Relaxed structures from a DFT study of the aqueous cleavage of the Si-O bond of Si(NH2)(OH)2-OSiH3 (a cluster model of silicon oxynitride) by F⁻; 3 further explicit waters

They can include metastable forms and fragments. Learned potentials proposed many of the starting structures.

The reactants' complex (1 F, 13 H, 1 N, 6 O and 2 Si atoms, charge -1, singlet), relaxed in B3LYP-D4 in a continuum of water:
23
pbc="F F F"
N 1.589 1.023 0.77
Si 0.229 1.07 -0.287
O -1.107 0.675 0.571
O 0.534 0.11 -1.566
O -0.072 2.556 -0.905
Si -1.197 3.743 -1.065
F 1.104 -2.329 -1.154
O -1.292 -3.162 -0.655
O 1.748 -1.808 1.363
O -1.035 -1.766 1.722
H 1.51 1.535 1.649
H 2.502 1.219 0.356
H -1.124 -0.212 1.026
H 0.775 -0.859 -1.41
H -2.405 3.225 -1.754
H -1.587 4.267 0.268
H -0.599 4.834 -1.868
H -0.354 -2.901 -0.892
H -1.28 -4.127 -0.585
H 1.58 -2.102 0.431
H 1.786 -0.825 1.271
H -0.052 -1.838 1.773
H -1.253 -2.328 0.94

The products' complex (1 F, 13 H, 1 N, 6 O and 2 Si atoms, charge -1, singlet), relaxed in B3LYP-D4 in a continuum of water:
23
pbc="F F F"
N 0.262 0.557 -0.958
Si 1.516 1.473 0.181
O 0.204 2.05 1.051
O 2.182 -0.022 0.541
O -1.428 -1.484 0.068
Si -2.5 -1.939 -1.038
F 2.633 2.288 1.201
O -1.877 0.334 1.947
O 0.96 -2.579 0.456
O 2.028 2.301 -1.177
H -0.381 1.221 -1.401
H -0.335 -0.168 -0.495
H 0.746 0.08 -1.724
H 2.929 0.015 1.156
H -2.397 -1.149 -2.309
H -3.919 -1.784 -0.582
H -2.356 -3.375 -1.443
H -1.19 0.983 1.696
H -1.766 -0.383 1.257
H 1.479 -1.75 0.495
H 0.03 -2.242 0.304
H 0.446 2.632 1.786
H 2.734 2.941 -1.009

An intermediate (1 F, 13 H, 1 N, 6 O and 2 Si atoms, charge -1, singlet), relaxed in B3LYP-D4 in a continuum of water:
23
pbc="F F F"
N 1.553 0.395 1.187
Si 1.275 -0.176 -0.444
O 0.257 -1.51 -0.695
O 2.024 0.481 -1.807
O -0.09 0.915 -0.636
Si -0.736 1.622 -1.958
F 2.627 -1.291 -0.246
O -2.477 -1.494 -0.369
O -0.201 -0.899 2.924
O -1.967 0.708 1.407
H 1.243 1.341 1.398
H 2.481 0.238 1.575
H 0.718 -2.357 -0.619
H 2.862 0.048 -2.023
H -2.097 2.1 -1.598
H 0.05 2.799 -2.413
H -0.866 0.683 -3.104
H -2.538 -0.757 0.272
H -1.506 -1.544 -0.536
H -0.317 -1.813 2.623
H 0.478 -0.507 2.299
H -1.29 0.867 0.708
H -1.484 0.151 2.055

A reactant or product on its own (7 H, 1 N, 3 O and 2 Si atoms, singlet), relaxed in B3LYP-D4 in a continuum of water:
13
pbc="F F F"
N 1.015 1.491 1.122
Si -0.299 0.729 0.376
O -1.072 -0.232 1.466
O -1.22 1.95 -0.22
O 0.027 -0.289 -0.861
Si 0.32 -1.846 -1.307
H 1.499 2.26 0.663
H 1.644 0.965 1.724
H -1.303 0.148 2.327
H -1.84 1.751 -0.938
H -0.87 -2.689 -1.037
H 0.619 -1.855 -2.758
H 1.481 -2.383 -0.555
